Relaxed structures from a DFT study of Mn on Ga's site at the threading mixed (a+c) dislocation in GaN (P63mc)

They can include metastable forms and reference structures, such as a clean host or a free molecule. Learned potentials proposed many of the starting structures, and made any amorphous part.

The defect in the dipole's cell (Ga335MnN336, net moment 4 μB), relaxed in r2SCAN:
672
Lattice="19.2073 -19.3712 2.4399 18.9034 19.3712 -3.2153 0 0 10.3674" pbc="T T T"
N 16.954 11.996 -1.87
N 21.713 9.215 -1.771
N 20.17 11.986 -1.758
N 23.339 11.995 -1.79
N 15.478 14.844 -1.819
N 18.726 14.77 -1.663
Ga 13.678 10.166 -1.554
N 21.921 14.763 -1.638
Ga 28.058 7.441 -1.487
N 17.45 17.575 -1.454
Ga 26.457 10.159 -1.362
N 20.627 17.537 -1.438
Ga 16.894 10.12 -1.277
Ga 15.338 12.949 -1.323
Ga 24.921 7.423 -1.19
Ga 23.303 10.158 -1.174
Ga 24.94 12.914 -1.182
Ga 26.633 4.715 -1.109
Ga 18.55 7.352 -1.138
Ga 21.762 7.389 -1.079
Ga 20.117 10.134 -1.147
Ga 18.574 12.9 -1.131
Ga 21.775 12.907 -1.089
Ga 17.153 15.702 -1.008
Ga 20.34 4.614 -0.906
Ga 23.518 4.647 -0.928
Ga 20.358 15.673 -0.942
Ga 28.587 2.087 -0.783
Ga 35.322 0.989 -0.651
Ga 25.461 1.911 -0.683
Ga 19.08 18.454 -0.723
Ga 32.186 1.275 -0.637
Ga 19.144 1.824 -0.616
Ga 22.305 1.866 -0.623
Ga 30.314 -0.521 -0.498
Ga 21.062 -0.926 -0.288
Ga 24.223 -0.89 -0.314
Ga 27.363 -0.812 -0.331
N 7.075 4.64 -0.283
N 32.486 4.809 -0.349
Ga 12.85 0.539 -0.123
Ga 34.128 3.811 -0.147
N 10.35 4.575 -0.113
N 8.86 7.396 -0.065
Ga 26.215 -3.634 0.027
Ga 9.88 0.841 0.031
Ga 3.562 0.92 0.044
Ga 6.728 0.912 0.036
N 31.31 -4.392 0.113
N 10.523 10.207 0.097
Ga 29.489 -3.557 0.241
N 12.118 7.325 0.218
Ga 16.794 -3.797 0.323
Ga 5.438 3.695 0.258
Ga 8.65 3.664 0.329
N 29.539 4.801 0.307
N 13.712 4.41 0.402
N 13.722 10.181 0.419
Ga 7.208 6.468 0.451
N 27.985 7.47 0.454
Ga 11.924 3.576 0.557
Ga 10.427 6.413 0.638
N 15.329 7.284 0.591
N 26.409 10.183 0.582
N 15.375 12.969 0.645
Ga 31.274 -6.289 0.721
N 12.202 -4.771 0.731
N 16.918 10.124 0.689
Ga 15.4 -6.584 0.839
Ga 31.163 4.075 0.776
N 26.595 4.689 0.834
N 18.567 7.331 0.826
N 24.896 7.418 0.756
N 20.117 10.136 0.81
N 23.281 10.167 0.776
N 18.573 12.918 0.829
N 24.896 12.945 0.767
N 10.645 -7.439 0.892
N 17.132 4.505 0.933
Ga 29.609 6.608 0.918
N 21.763 7.375 0.875
Ga 12.082 9.206 0.864
N 21.751 12.928 0.865
N 33.48 -1.653 0.984
N 23.526 4.622 1.024
Ga 13.672 6.289 1.017
N 17.132 15.728 0.953
N 20.323 15.705 1.014
Ga 13.848 -9.266 1.082
N 20.366 4.582 1.054
Ga 28.021 9.275 1.075
Ga 13.694 12.057 1.068
N 7.553 -7.391 1.242
Ga 13.845 -4.062 1.191
Ga 33.127 -3.533 1.235
N 28.638 2.011 1.167
Ga 15.277 9.175 1.188
N 19.04 18.495 1.231
Ga 12.276 -6.583 1.341
N 9.225 -4.667 1.27
N 35.344 1.037 1.308
N 32.217 1.348 1.303
N 19.172 1.78 1.343
N 22.336 1.833 1.335
N 25.495 1.873 1.275
Ga 26.505 6.533 1.331
Ga 24.881 9.25 1.35
Ga 16.933 11.983 1.347
N 30.293 -0.544 1.427
N 16.014 1.634 1.358
Ga 28.192 3.84 1.44
Ga 16.953 6.401 1.407
Ga 18.511 9.201 1.405
Ga 23.34 11.993 1.443
Ga 15.449 14.8 1.393
Ga 10.698 -9.242 1.512
N 6.159 -4.609 1.496
Ga 23.374 6.48 1.529
Ga 21.718 9.226 1.459
Ga 20.157 11.978 1.468
N 11.201 -1.985 1.566
N 24.248 -0.926 1.641
N 27.378 -0.857 1.619
Ga 15.615 3.506 1.596
Ga 20.192 6.452 1.554
Ga 18.701 14.746 1.558
Ga 21.901 14.747 1.591
N 8.056 -1.851 1.683
N 14.765 -1.365 1.709
N 17.907 -1.058 1.729
N 21.087 -0.966 1.669
Ga 35.139 -0.849 1.725
Ga 25.138 3.733 1.695
Ga 9.165 -6.506 1.785
N 4.893 -1.833 1.756
N 12.833 0.569 1.806
Ga 18.815 3.652 1.751
Ga 22.001 3.698 1.777
N 34.124 3.885 1.788
Ga 17.427 17.537 1.77
Ga 20.599 17.514 1.789
Ga 10.829 -3.823 1.853
N 23.037 -3.712 1.95
Ga 32.114 -0.58 1.868
N 19.878 -3.749 2.026
N 26.245 -3.676 1.989
N 3.589 0.943 1.999
N 6.753 0.939 1.991
N 9.895 0.882 1.982
Ga 27.151 1.029 1.995
Ga 30.336 1.44 2.017
N 23.063 -14.725 2.118
Ga 7.765 -3.709 2.135
Ga 17.674 0.829 2.111
Ga 20.81 0.91 2.086
Ga 23.971 0.949 2.055
Ga 33.834 2.025 2.097
N 19.889 -14.718 2.181
N 24.826 -11.969 2.25
N 21.626 -6.486 2.192
N 24.819 -6.46 2.173
N 29.514 -3.567 2.188
N 5.465 3.719 2.216
N 21.628 -11.979 2.266
N 23.27 -9.225 2.261
N 26.487 -9.199 2.319
N 28.058 -6.401 2.323
N 16.773 -3.881 2.26
Ga 4.629 -3.692 2.252
Ga 14.654 0.576 2.254
N 8.682 3.698 2.292
N 16.76 -14.648 2.365
N 18.472 -11.964 2.427
N 20.095 -9.244 2.36
N 18.477 -6.535 2.377
Ga 19.56 -1.883 2.445
Ga 22.721 -1.84 2.39
Ga 25.885 -1.793 2.384
Ga 29.05 -1.675 2.357
Ga 12.879 -1.401 2.409
Ga 9.704 -1.004 2.386
Ga 6.518 -0.931 2.449
N 7.232 6.488 2.411
Ga 19.598 -18.447 2.512
Ga 16.394 -2.034 2.538
Ga 3.344 -0.923 2.483
N 11.957 3.596 2.515
N 16.939 -9.25 2.625
N 31.073 3.755 2.582
N 10.463 6.431 2.605
Ga 21.466 -15.683 2.715
N 31.341 -6.293 2.699
Ga 21.496 -4.622 2.694
Ga 24.672 -4.585 2.67
Ga 11.562 1.699 2.715
Ga 2.039 1.848 2.723
Ga 5.208 1.85 2.706
Ga 8.382 1.817 2.723
Ga 18.319 -15.671 2.818
Ga 23.22 -12.908 2.848
N 15.329 -11.925 2.764
Ga 23.24 -7.371 2.846
N 15.341 -6.556 2.778
Ga 27.93 -4.499 2.797
N 12.117 9.198 2.837
Ga 20.059 -12.917 2.935
Ga 21.698 -10.153 2.937
Ga 24.875 -10.126 2.91
Ga 26.444 -7.328 2.901
Ga 18.392 -4.68 2.863
Ga 7.096 4.613 2.939
Ga 32.671 4.704 2.878
N 29.556 6.533 2.859
Ga 28.085 -10.113 3.035
N 13.786 -9.234 3.023
Ga 20.091 -7.408 2.954
N 13.727 -3.778 3.008
N 13.735 6.299 2.995
N 27.973 9.241 3.017
N 13.717 12.068 3.042
Ga 18.554 -10.159 3.119
Ga 29.679 -7.273 3.137
Ga 10.357 4.532 3.099
Ga 16.934 -12.878 3.171
N 12.193 -11.882 3.222
Ga 16.971 -7.434 3.241
N 33.115 -3.531 3.19
Ga 8.85 7.38 3.152
N 15.308 9.173 3.16
N 12.214 -6.524 3.281
Ga 15.319 -4.718 3.334
Ga 31.358 -4.424 3.349
N 26.453 6.489 3.275
N 24.854 9.233 3.297
Ga 10.489 10.195 3.309
N 16.954 11.996 3.314
N 28.11 3.753 3.378
N 16.98 6.38 3.373
Ga 12.079 7.3 3.428
N 18.526 9.196 3.367
N 21.712 9.216 3.413
N 20.17 11.986 3.426
N 23.338 11.995 3.394
N 15.478 14.845 3.365
Ga 15.415 -10.134 3.457
N 10.635 -9.202 3.453
N 15.542 3.521 3.531
N 20.183 6.427 3.511
N 23.342 6.448 3.48
N 18.726 14.77 3.521
N 21.92 14.763 3.546
Ga 13.819 -12.782 3.616
N 25.076 3.68 3.642
Ga 13.758 4.42 3.642
Ga 29.719 4.738 3.567
Ga 13.678 10.167 3.629
Ga 13.841 -7.44 3.679
N 9.104 -6.462 3.729
N 35.106 -0.813 3.678
N 18.771 3.622 3.709
N 21.951 3.656 3.732
Ga 28.049 7.447 3.697
N 20.626 17.538 3.746
N 17.45 17.574 3.73
N 10.734 -3.738 3.788
N 32.082 -0.566 3.803
Ga 15.296 7.292 3.802
Ga 26.454 10.162 3.822
Ga 12.265 -10.098 3.887
Ga 16.894 10.12 3.907
Ga 15.338 12.949 3.861
Ga 12.35 -4.725 3.976
N 20.755 0.861 4.039
N 23.908 0.895 4.01
N 27.084 0.972 3.954
N 30.274 1.338 3.953
N 33.834 2.092 4.041
Ga 18.549 7.352 4.046
Ga 24.917 7.425 3.994
Ga 20.116 10.134 4.037
Ga 23.302 10.159 4.01
Ga 24.939 12.915 4.002
Ga 10.708 -7.412 4.137
N 7.699 -3.66 4.081
N 17.624 0.789 4.06
Ga 17.086 4.557 4.146
Ga 26.623 4.718 4.077
Ga 21.761 7.389 4.105
Ga 18.573 12.901 4.053
Ga 21.775 12.908 4.095
N 4.578 -3.653 4.204
Ga 33.464 -1.724 4.204
N 14.618 0.55 4.187
Ga 17.153 15.702 4.176
Ga 20.358 15.674 4.241
N 22.669 -1.892 4.344
N 25.834 -1.85 4.339
N 28.972 -1.766 4.311
N 12.825 -1.326 4.345
N 9.645 -0.952 4.346
Ga 20.339 4.614 4.278
Ga 23.515 4.648 4.256
N 19.508 -1.937 4.4
N 3.295 -0.883 4.437
N 6.461 -0.885 4.405
Ga 28.589 2.087 4.399
N 19.622 -18.418 4.468
Ga 7.576 -7.386 4.482
Ga 9.253 -4.69 4.514
N 16.391 -2.112 4.489
Ga 35.327 0.977 4.534
Ga 32.188 1.273 4.539
Ga 25.46 1.911 4.5
Ga 19.079 18.455 4.461
N 21.446 -4.662 4.646
N 24.644 -4.62 4.63
Ga 15.989 1.712 4.58
Ga 19.144 1.824 4.568
Ga 22.304 1.866 4.561
N 21.488 -15.66 4.668
Ga 6.151 -4.623 4.731
Ga 30.313 -0.519 4.688
N 11.499 1.782 4.673
N 1.992 1.888 4.677
N 5.165 1.89 4.661
N 8.343 1.865 4.68
N 18.335 -15.638 4.767
N 23.231 -12.891 4.803
N 23.22 -7.386 4.8
N 18.316 -4.737 4.808
N 27.919 -4.55 4.767
Ga 11.149 -2.071 4.799
N 32.579 4.798 4.808
N 20.055 -12.9 4.884
N 21.684 -10.15 4.888
N 24.881 -10.123 4.868
N 20.047 -7.426 4.901
N 26.448 -7.344 4.864
Ga 8.024 -1.883 4.91
Ga 14.736 -1.283 4.946
Ga 21.062 -0.926 4.896
Ga 24.223 -0.89 4.87
Ga 27.362 -0.812 4.853
N 7.077 4.64 4.901
N 28.109 -10.113 5.001
Ga 4.864 -1.854 4.984
Ga 17.886 -0.996 4.951
Ga 34.183 3.781 5.014
N 16.91 -12.851 5.111
N 18.52 -10.156 5.064
N 29.715 -7.289 5.11
Ga 12.85 0.539 5.06
N 10.35 4.575 5.07
N 8.861 7.396 5.119
Ga 18.084 -17.501 5.225
N 16.903 -7.464 5.183
Ga 23.013 -3.678 5.177
Ga 26.215 -3.634 5.211
Ga 9.88 0.841 5.215
Ga 3.563 0.919 5.228
Ga 6.729 0.912 5.22
Ga 23.101 -14.752 5.346
N 15.202 -4.809 5.272
N 31.31 -4.392 5.297
Ga 19.865 -3.709 5.258
N 10.523 10.207 5.28
Ga 19.947 -14.755 5.414
N 15.361 -10.15 5.397
Ga 21.626 -6.46 5.424
Ga 24.802 -6.432 5.4
Ga 29.489 -3.557 5.424
Ga 5.44 3.695 5.442
N 12.118 7.325 5.402
Ga 21.66 -11.99 5.499
Ga 24.837 -11.978 5.475
Ga 23.277 -9.215 5.49
Ga 26.474 -9.193 5.541
Ga 28.023 -6.38 5.542
Ga 16.794 -3.797 5.506
Ga 8.651 3.664 5.513
N 29.608 4.771 5.512
Ga 16.852 -14.699 5.597
N 13.767 -12.826 5.551
Ga 20.122 -9.236 5.597
N 13.766 -7.475 5.619
Ga 18.499 -6.506 5.618
N 13.713 4.41 5.586
Ga 7.209 6.468 5.635
N 27.998 7.459 5.637
N 13.722 10.181 5.602
Ga 18.528 -11.983 5.666
Ga 11.924 3.576 5.741
N 12.205 -10.134 5.827
Ga 10.427 6.413 5.822
N 15.33 7.284 5.775
N 26.414 10.178 5.767
N 15.375 12.97 5.829
Ga 16.989 -9.26 5.866
Ga 31.274 -6.289 5.905
N 12.202 -4.77 5.915
N 24.901 7.416 5.941
N 16.918 10.124 5.873
Ga 15.407 -11.962 6
Ga 15.4 -6.584 6.023
Ga 31.264 4.077 5.962
N 26.61 4.687 6.018
N 18.568 7.331 6.01
Ga 12.082 9.206 6.048
N 20.117 10.136 5.994
N 23.283 10.166 5.96
N 18.573 12.919 6.013
N 21.751 12.928 6.048
N 24.897 12.944 5.951
N 10.643 -7.435 6.076
N 17.133 4.505 6.116
Ga 29.626 6.593 6.095
N 21.765 7.375 6.059
N 17.131 15.73 6.137
N 33.48 -1.653 6.168
N 20.368 4.582 6.238
N 23.532 4.622 6.208
Ga 13.673 6.289 6.2
N 20.323 15.705 6.198
Ga 13.846 -9.264 6.267
N 28.639 2.002 6.347
Ga 28.027 9.268 6.258
Ga 13.694 12.057 6.252
N 7.551 -7.388 6.426
Ga 13.845 -4.061 6.375
Ga 33.126 -3.533 6.419
Ga 15.277 9.175 6.371
N 19.04 18.496 6.415
Ga 12.28 -11.928 6.473
Ga 12.276 -6.582 6.525
N 9.224 -4.665 6.454
N 35.344 1.033 6.495
N 32.218 1.348 6.479
N 16.014 1.634 6.542
N 19.172 1.78 6.527
N 22.336 1.833 6.518
N 25.496 1.873 6.459
Ga 26.512 6.531 6.516
Ga 24.883 9.249 6.534
Ga 16.933 11.983 6.531
N 30.292 -0.54 6.613
Ga 28.213 3.834 6.613
Ga 16.954 6.401 6.591
Ga 18.511 9.201 6.589
Ga 21.719 9.226 6.643
Ga 23.341 11.992 6.627
Ga 15.448 14.801 6.576
Ga 10.694 -9.238 6.697
N 6.158 -4.608 6.68
N 11.201 -1.985 6.75
Ga 20.194 6.452 6.738
Ga 23.378 6.48 6.712
Ga 20.157 11.978 6.652
Ga 18.701 14.748 6.742
N 24.248 -0.926 6.825
N 27.377 -0.858 6.803
Ga 15.616 3.506 6.78
Ga 21.901 14.747 6.775
N 4.893 -1.832 6.94
N 8.056 -1.85 6.867
N 14.765 -1.366 6.893
N 17.907 -1.058 6.913
N 21.087 -0.965 6.853
Ga 35.138 -0.85 6.911
Ga 18.817 3.652 6.935
Ga 25.147 3.733 6.878
N 34.127 3.87 6.921
Ga 9.164 -6.504 6.969
Ga 10.829 -3.822 7.036
N 12.833 0.569 6.99
Ga 22.004 3.699 6.961
Ga 17.426 17.541 6.955
Ga 20.598 17.515 6.973
N 23.037 -3.712 7.133
Ga 32.112 -0.578 7.05
N 18.039 -17.454 7.18
N 19.878 -3.749 7.21
N 26.245 -3.676 7.172
N 3.588 0.944 7.183
N 6.753 0.939 7.175
N 9.895 0.882 7.166
Ga 23.972 0.95 7.238
Ga 27.152 1.029 7.179
Ga 30.341 1.456 7.203
N 23.066 -14.725 7.301
Ga 7.764 -3.708 7.319
Ga 17.674 0.829 7.294
Ga 20.81 0.91 7.269
Ga 33.829 2.029 7.279
N 19.899 -14.719 7.364
N 21.631 -11.978 7.449
N 24.828 -11.969 7.433
N 23.271 -9.224 7.444
N 21.627 -6.486 7.376
N 24.819 -6.46 7.357
N 16.773 -3.881 7.444
Ga 4.628 -3.691 7.436
N 29.514 -3.566 7.372
Ga 14.655 0.576 7.438
N 5.464 3.72 7.4
N 16.79 -14.645 7.536
N 20.097 -9.243 7.544
N 26.488 -9.198 7.503
N 28.058 -6.401 7.507
Ga 29.05 -1.673 7.539
N 8.682 3.699 7.476
N 18.479 -11.962 7.61
N 18.477 -6.534 7.561
Ga 19.56 -1.883 7.629
Ga 22.721 -1.84 7.574
Ga 25.885 -1.793 7.568
Ga 12.879 -1.4 7.593
Ga 9.704 -1.003 7.57
Ga 6.518 -0.931 7.632
N 7.232 6.488 7.595
Ga 19.6 -18.449 7.696
Ga 16.394 -2.034 7.721
Ga 3.343 -0.923 7.667
N 11.957 3.596 7.699
N 16.942 -9.249 7.807
N 31.107 3.704 7.78
N 10.463 6.431 7.789
Ga 21.472 -15.684 7.899
N 15.343 -11.926 7.941
N 31.341 -6.292 7.883
Ga 21.496 -4.621 7.878
Ga 24.672 -4.585 7.854
Ga 11.562 1.7 7.899
Ga 2.038 1.848 7.907
Ga 8.382 1.817 7.907
Ga 5.208 1.85 7.89
Ga 18.333 -15.672 8.004
Ga 23.223 -12.908 8.032
Ga 23.24 -7.371 8.029
N 15.342 -6.557 7.962
Ga 18.392 -4.68 8.047
Ga 27.93 -4.499 7.981
N 29.566 6.524 8.033
N 12.118 9.198 8.021
Ga 20.064 -12.918 8.118
Ga 21.699 -10.153 8.12
Ga 24.875 -10.126 8.094
Ga 20.092 -7.407 8.137
Ga 26.444 -7.328 8.084
Ga 7.096 4.613 8.122
Mn 32.711 4.664 8.103
Ga 28.085 -10.113 8.218
N 13.79 -9.237 8.206
N 13.727 -3.779 8.193
N 13.736 6.299 8.179
N 27.978 9.235 8.2
N 13.717 12.068 8.225
Ga 18.556 -10.159 8.303
Ga 29.679 -7.272 8.32
Ga 10.357 4.532 8.283
Ga 8.85 7.38 8.335
N 15.308 9.173 8.344
Ga 16.945 -12.88 8.353
N 12.221 -11.899 8.415
Ga 16.972 -7.434 8.424
N 33.115 -3.53 8.374
N 12.215 -6.527 8.465
Ga 15.319 -4.719 8.518
Ga 31.358 -4.423 8.533
N 28.118 3.745 8.549
N 26.459 6.486 8.459
N 24.856 9.231 8.48
Ga 10.489 10.195 8.492
Ga 15.42 -10.136 8.639
N 10.642 -9.21 8.638
N 16.98 6.38 8.557
Ga 12.08 7.299 8.612
N 18.526 9.196 8.55
N 15.542 3.521 8.715
Ga 29.729 4.736 8.74
N 20.184 6.428 8.695
N 23.344 6.448 8.663
Ga 13.855 -12.805 8.805
N 25.081 3.68 8.825
Ga 13.758 4.42 8.825
Ga 13.842 -7.442 8.862
N 9.106 -6.465 8.913
N 35.105 -0.807 8.864
N 18.772 3.622 8.893
N 21.953 3.656 8.915
N 10.735 -3.739 8.972
N 32.083 -0.562 8.986
Ga 15.296 7.292 8.986
Ga 12.273 -10.108 9.07
N 27.085 0.972 9.139
N 30.274 1.338 9.144
Ga 12.35 -4.727 9.16
N 17.624 0.789 9.244
N 20.756 0.861 9.223
N 23.908 0.896 9.194
N 33.824 2.111 9.234
Ga 10.71 -7.418 9.32
N 7.7 -3.661 9.265
Ga 17.087 4.557 9.329
N 4.579 -3.654 9.387
Ga 33.464 -1.723 9.388
N 14.618 0.55 9.371
N 22.669 -1.891 9.528
N 25.835 -1.85 9.523
N 28.972 -1.767 9.494
N 12.825 -1.326 9.529
N 9.645 -0.952 9.529
N 19.508 -1.937 9.584
N 3.294 -0.882 9.621
N 6.461 -0.885 9.588
N 19.621 -18.417 9.652
Ga 7.579 -7.389 9.666
Ga 9.254 -4.691 9.697
N 16.391 -2.112 9.672
N 21.446 -4.662 9.83
N 24.644 -4.62 9.814
Ga 15.989 1.712 9.764
N 5.164 1.89 9.845
N 21.486 -15.659 9.853
Ga 6.152 -4.624 9.915
N 11.499 1.782 9.857
N 1.991 1.889 9.861
N 8.342 1.865 9.864
N 18.327 -15.636 9.956
N 23.232 -12.891 9.987
N 23.221 -7.386 9.984
N 26.448 -7.344 10.048
N 18.316 -4.736 9.992
N 27.919 -4.55 9.951
Ga 11.149 -2.071 9.983
N 20.057 -12.9 10.068
N 21.685 -10.15 10.072
N 24.881 -10.123 10.052
N 20.048 -7.426 10.085
Ga 8.024 -1.884 10.093
Ga 14.736 -1.283 10.13
Ga 17.887 -0.996 10.134
N 18.521 -10.157 10.247
N 28.109 -10.113 10.184
Ga 4.864 -1.854 10.168
N 16.915 -12.853 10.295
N 29.715 -7.289 10.294
Ga 18.081 -17.501 10.408
N 16.905 -7.461 10.366
Ga 19.865 -3.708 10.442
Ga 23.013 -3.678 10.36
Ga 23.099 -14.752 10.53
N 15.203 -4.809 10.456
Ga 19.942 -14.754 10.599
N 15.368 -10.144 10.58
Ga 21.627 -6.46 10.608
Ga 24.802 -6.432 10.583
N 13.801 -12.835 10.749
Ga 21.661 -11.991 10.683
Ga 24.838 -11.978 10.659
Ga 23.277 -9.215 10.674
Ga 26.474 -9.193 10.725
Ga 28.023 -6.38 10.726
Ga 16.829 -14.7 10.784
Ga 18.53 -11.984 10.85
Ga 20.123 -9.236 10.781
N 13.767 -7.476 10.803
Ga 18.5 -6.504 10.802
N 12.21 -10.14 11.009
Ga 16.994 -9.256 11.049
Ga 15.42 -11.954 11.188
Ga 12.292 -11.939 11.649
N 18.036 -17.452 12.362
